Relaxed structures: P63/mmc LiO(0001) on I41/a CaWO4(101)

8 cells of LiO(0001) on 2 of CaWO4(101), with [01-10] along [010]; the film is strained by +0.1% and −2.8% in the plane and +0.2% along its normal. The learned potential PET-MAD placed the film on the substrate, for up to three pairs of terminations. DFT then relaxed up to 6 Å on each side of the interface, with the rest of the substrate held and the rest of the film rigid, and the same atoms of each slab alone.

The interface (16 Ca, 80 Li, 144 O and 16 W atoms), relaxed in r2SCAN+rVV10:
256
Lattice="5.2217 0 0 0 12.4102 0 0 0 50.4" pbc="T T F"
O 1.53 5.567 6.608
O 4.141 11.772 6.608
Ca 2.673 1.134 7.028
O 3.264 3.325 7.038
Ca 0.062 7.339 7.028
O 0.653 9.53 7.038
O 0.736 2.44 7.527
O 3.347 8.645 7.527
W 2.572 4.766 7.797
W 5.183 10.971 7.797
O 3.961 5.862 8.136
O 1.35 12.068 8.136
O 3.99 0.955 8.86
O 1.379 7.161 8.86
W 0.024 2.209 9.126
W 2.635 8.414 9.126
O 1.718 4.371 9.345
O 4.329 10.576 9.345
O 4.38 3.603 9.847
O 1.769 9.808 9.847
O 1.319 1.637 10.222
O 3.93 7.842 10.222
Ca 5.219 5.795 10.289
Ca 2.608 12 10.289
Ca 2.609 3.281 11.448
Ca 5.22 9.486 11.448
O 3.966 1.261 11.525
O 1.355 7.466 11.525
O 3.429 5.5 11.929
O 0.818 11.706 11.929
O 0.818 4.721 12.29
O 3.429 10.927 12.29
W 0 0.712 12.66
W 2.611 6.918 12.66
O 1.26 1.944 12.991
O 3.87 8.149 12.991
O 3.962 3.133 13.514
O 1.351 9.338 13.514
W 0 4.364 13.844
W 2.611 10.569 13.844
O 4.404 0.355 14.214
O 1.793 6.56 14.214
O 4.404 5.781 14.575
O 1.793 11.987 14.575
Ca 2.611 1.811 15.028
O 1.26 3.821 14.998
Ca 0 8.016 15.028
O 3.87 10.027 14.998
O 3.962 3.452 16.243
Ca 2.611 5.463 16.213
O 1.351 9.658 16.243
Ca 0 11.668 16.213
O 0.818 1.492 16.666
O 3.429 7.697 16.666
O 3.429 0.713 17.027
O 0.818 6.918 17.027
W 0 2.909 17.397
W 2.611 9.115 17.397
O 1.26 4.141 17.728
O 3.87 10.346 17.728
O 3.962 5.33 18.25
O 1.351 11.535 18.25
W 2.611 0.356 18.581
W 0 6.561 18.581
O 4.404 2.552 18.951
O 1.793 8.758 18.951
O 1.793 1.773 19.312
O 4.404 7.979 19.312
Ca 2.613 4.018 19.728
O 1.24 6.011 19.746
O 3.873 12.213 19.72
Ca 0.007 10.207 19.778
Ca 0.02 1.458 20.949
O 3.904 5.702 20.997
Ca 2.564 7.666 21.001
O 1.381 11.862 21.007
O 0.94 3.65 21.414
O 3.457 9.866 21.452
O 3.549 3.036 21.681
O 0.809 9.12 21.761
W 5.173 5.025 22.071
W 2.67 11.329 22.13
O 3.891 0.171 22.393
O 1.111 6.306 22.451
O 1.312 1.461 23.056
W 2.589 2.716 23.19
W 0.191 9.02 23.45
O 4.205 7.721 23.635
O 4.472 4.744 23.682
O 1.875 11.015 23.712
O 1.922 4.11 24.072
O 4.539 10.458 24.101
O 3.757 2.003 24.307
O 1.509 8.34 24.413
Ca 0.272 0.11 24.699
Ca 0.658 6.155 24.879
Li 3.32 4.44 25.434
Li 3.146 7.908 25.41
Li 3.066 10.704 25.389
Li 3.163 1.583 25.933
O 2.254 12.394 26.257
O 2.382 6.184 26.373
O 4.95 4.691 26.527
O 4.902 7.702 26.495
O 4.872 1.494 26.633
O 2.41 3.103 26.649
O 2.398 9.319 26.6
O 4.873 10.908 26.562
Li 1.479 4.602 27.236
Li 1.442 7.847 27.201
Li 4.192 9.318 27.231
Li 1.418 10.822 27.176
Li 1.373 1.649 27.297
Li 4.215 3.131 27.317
Li 4.08 6.209 27.277
Li 4.072 12.362 27.378
O 2.273 0.047 27.788
O 2.315 6.228 27.893
O 4.963 4.699 28.05
O 4.944 7.74 28.022
O 4.932 1.519 28.147
O 2.403 9.345 28.114
O 4.954 10.893 28.093
O 2.388 3.115 28.162
Li 0.611 6.235 29.135
Li 3.237 1.614 29.213
Li 0.645 3.129 29.244
Li 3.234 4.659 29.185
Li 3.235 7.811 29.15
Li 0.643 9.338 29.185
Li 3.244 10.8 29.185
Li 0.615 12.396 29.158
O 4.112 0.016 30.313
O 1.508 1.568 30.314
O 4.121 3.121 30.32
O 1.506 4.667 30.314
O 4.114 6.218 30.31
O 1.507 7.772 30.31
O 4.123 9.32 30.318
O 1.51 10.874 30.313
Li 2.361 0.014 31.075
Li 4.972 1.566 31.075
Li 2.361 3.117 31.075
Li 4.972 4.668 31.075
Li 2.361 6.22 31.075
Li 4.972 7.771 31.075
Li 2.361 9.322 31.075
Li 4.972 10.873 31.075
O 4.115 0.013 31.843
O 1.504 1.564 31.843
O 4.115 3.115 31.843
O 1.504 4.667 31.843
O 4.115 6.218 31.843
O 1.504 7.769 31.843
O 4.115 9.32 31.843
O 1.504 10.872 31.843
Li 0.624 0.015 32.969
Li 3.235 1.566 32.969
Li 0.624 3.117 32.969
Li 3.235 4.668 32.969
Li 0.624 6.22 32.969
Li 3.235 7.771 32.969
Li 0.624 9.322 32.969
Li 3.235 10.874 32.969
O 2.357 0.014 34.094
O 4.967 1.565 34.094
O 2.357 3.116 34.094
O 4.967 4.667 34.094
O 2.357 6.219 34.094
O 4.967 7.77 34.094
O 2.357 9.321 34.094
O 4.967 10.873 34.094
Li 4.11 0.014 34.862
Li 1.499 1.566 34.862
Li 4.11 3.117 34.862
Li 1.499 4.668 34.862
Li 4.11 6.22 34.862
Li 1.499 7.771 34.862
Li 4.11 9.322 34.862
Li 1.499 10.873 34.862
O 2.357 0.016 35.633
O 4.968 1.567 35.633
O 2.357 3.119 35.633
O 4.968 4.67 35.633
O 2.357 6.221 35.633
O 4.968 7.772 35.633
O 2.357 9.324 35.633
O 4.968 10.875 35.633
Li 0.625 0.014 36.757
Li 3.236 1.566 36.757
Li 0.625 3.117 36.757
Li 3.236 4.668 36.757
Li 0.625 6.219 36.757
Li 3.236 7.771 36.757
Li 0.625 9.322 36.757
Li 3.236 10.873 36.757
O 4.114 0.015 37.883
O 1.503 1.566 37.883
O 4.114 3.117 37.883
O 1.503 4.669 37.883
O 4.114 6.22 37.883
O 1.503 7.771 37.883
O 4.114 9.322 37.883
O 1.503 10.874 37.883
Li 2.361 0.014 38.652
Li 4.972 1.566 38.652
Li 2.361 3.117 38.652
Li 4.972 4.668 38.652
Li 2.361 6.22 38.652
Li 4.972 7.771 38.652
Li 2.361 9.322 38.652
Li 4.972 10.873 38.652
O 4.115 0.013 39.421
O 1.504 1.564 39.421
O 4.115 3.115 39.421
O 1.504 4.667 39.421
O 4.115 6.218 39.421
O 1.504 7.769 39.421
O 4.115 9.32 39.421
O 1.504 10.872 39.421
Li 0.614 0.013 40.541
Li 3.247 1.566 40.531
Li 0.614 3.115 40.541
Li 3.247 4.668 40.531
Li 0.614 6.218 40.541
Li 3.247 7.771 40.531
Li 0.614 9.32 40.541
Li 3.247 10.874 40.531
O 2.343 0.013 41.569
O 2.343 3.116 41.569
O 2.343 6.219 41.569
O 2.343 9.321 41.569
O 4.998 1.564 41.714
O 4.998 4.666 41.714
O 4.998 7.769 41.714
O 4.998 10.871 41.714
Li 1.594 1.566 42.359
Li 1.594 4.668 42.359
Li 1.594 7.771 42.359
Li 1.594 10.873 42.359
Li 4.016 0.013 42.526
Li 4.016 3.116 42.526
Li 4.016 6.219 42.526
Li 4.016 9.321 42.526
O 2.295 0.014 43.095
O 2.295 3.116 43.095
O 2.295 6.219 43.095
O 2.295 9.322 43.095
O 5.005 1.564 43.24
O 5.005 4.667 43.24
O 5.005 7.77 43.24
O 5.005 10.872 43.24
Li 0.639 0.012 43.845
Li 0.639 3.115 43.845
Li 0.639 6.218 43.845
Li 0.639 9.32 43.845

The strained slab of P63/mmc LiO(0001) alone (80 Li and 80 O atoms), relaxed in r2SCAN+rVV10:
160
Lattice="5.2217 0 0 0 12.4102 0 0 0 32" pbc="T T F"
Li 3.248 1.562 6.971
Li 3.248 4.665 6.971
Li 3.248 7.767 6.971
Li 3.248 10.87 6.971
O 2.384 0.011 7.564
O 2.384 3.114 7.564
O 2.384 6.216 7.564
O 2.384 9.319 7.564
O 4.895 1.562 7.744
O 4.895 4.665 7.744
O 4.895 7.767 7.744
O 4.895 10.87 7.744
Li 1.398 1.562 8.302
Li 1.398 4.665 8.302
Li 1.398 7.768 8.302
Li 1.398 10.87 8.302
Li 4.208 0.011 8.489
Li 4.208 3.114 8.489
Li 4.208 6.216 8.489
Li 4.208 9.319 8.489
O 2.384 0.011 9.09
O 2.384 3.114 9.09
O 2.384 6.216 9.09
O 2.384 9.319 9.09
O 4.964 1.562 9.268
O 4.964 4.665 9.267
O 4.964 7.768 9.267
O 4.964 10.87 9.267
Li 0.642 0.011 10.325
Li 3.232 1.563 10.304
Li 0.642 3.114 10.325
Li 3.232 4.665 10.304
Li 0.642 6.216 10.325
Li 3.232 7.768 10.304
Li 0.642 9.319 10.325
Li 3.232 10.87 10.304
O 4.117 0.011 11.448
O 1.509 1.563 11.444
O 4.117 3.114 11.448
O 1.509 4.665 11.444
O 4.117 6.216 11.448
O 1.509 7.768 11.444
O 4.117 9.319 11.448
O 1.509 10.87 11.444
Li 2.361 0.011 12.207
Li 4.972 1.563 12.207
Li 2.361 3.114 12.207
Li 4.972 4.665 12.207
Li 2.361 6.217 12.207
Li 4.972 7.768 12.207
Li 2.361 9.319 12.207
Li 4.972 10.87 12.207
O 4.115 0.01 12.975
O 1.504 1.561 12.975
O 4.115 3.113 12.975
O 1.504 4.664 12.975
O 4.115 6.215 12.975
O 1.504 7.766 12.975
O 4.115 9.318 12.975
O 1.504 10.869 12.975
Li 0.624 0.012 14.101
Li 3.235 1.563 14.101
Li 0.624 3.114 14.101
Li 3.235 4.666 14.101
Li 0.624 6.217 14.101
Li 3.235 7.768 14.101
Li 0.624 9.319 14.101
Li 3.235 10.871 14.101
O 2.357 0.011 15.226
O 4.967 1.562 15.226
O 2.357 3.113 15.226
O 4.967 4.665 15.226
O 2.357 6.216 15.226
O 4.967 7.767 15.226
O 2.357 9.318 15.226
O 4.967 10.87 15.226
Li 4.11 0.011 15.995
Li 1.499 1.563 15.995
Li 4.11 3.114 15.995
Li 1.499 4.665 15.995
Li 4.11 6.217 15.995
Li 1.499 7.768 15.995
Li 4.11 9.319 15.995
Li 1.499 10.87 15.995
O 2.357 0.013 16.765
O 4.968 1.564 16.765
O 2.357 3.116 16.765
O 4.968 4.667 16.765
O 2.357 6.218 16.765
O 4.968 7.769 16.765
O 2.357 9.321 16.765
O 4.968 10.872 16.765
Li 0.625 0.011 17.889
Li 3.236 1.563 17.889
Li 0.625 3.114 17.889
Li 3.236 4.665 17.889
Li 0.625 6.216 17.889
Li 3.236 7.768 17.889
Li 0.625 9.319 17.889
Li 3.236 10.87 17.889
O 4.114 0.012 19.015
O 1.503 1.563 19.015
O 4.114 3.114 19.015
O 1.503 4.666 19.015
O 4.114 6.217 19.015
O 1.503 7.768 19.015
O 4.114 9.319 19.015
O 1.503 10.871 19.015
Li 2.361 0.011 19.785
Li 4.972 1.563 19.785
Li 2.361 3.114 19.785
Li 4.972 4.665 19.785
Li 2.361 6.217 19.785
Li 4.972 7.768 19.785
Li 2.361 9.319 19.785
Li 4.972 10.87 19.785
O 4.115 0.01 20.553
O 1.504 1.561 20.553
O 4.115 3.113 20.553
O 1.504 4.664 20.553
O 4.115 6.215 20.553
O 1.504 7.766 20.553
O 4.115 9.318 20.553
O 1.504 10.869 20.553
Li 0.614 0.01 21.674
Li 3.247 1.563 21.664
Li 0.614 3.112 21.674
Li 3.247 4.666 21.664
Li 0.614 6.215 21.674
Li 3.247 7.768 21.664
Li 0.614 9.318 21.674
Li 3.247 10.871 21.664
O 2.343 0.011 22.701
O 2.343 3.113 22.701
O 2.343 6.216 22.701
O 2.343 9.318 22.701
O 4.998 1.561 22.847
O 4.998 4.663 22.847
O 4.998 7.766 22.847
O 4.998 10.868 22.847
Li 1.594 1.563 23.491
Li 1.594 4.665 23.491
Li 1.594 7.768 23.491
Li 1.594 10.87 23.491
Li 4.016 0.011 23.658
Li 4.016 3.113 23.658
Li 4.016 6.216 23.658
Li 4.016 9.318 23.658
O 2.295 0.011 24.227
O 2.295 3.114 24.227
O 2.295 6.216 24.227
O 2.295 9.319 24.227
O 5.005 1.562 24.373
O 5.005 4.664 24.373
O 5.005 7.767 24.373
O 5.005 10.869 24.373
Li 0.639 0.009 24.977
Li 0.639 3.112 24.977
Li 0.639 6.215 24.977
Li 0.639 9.317 24.977
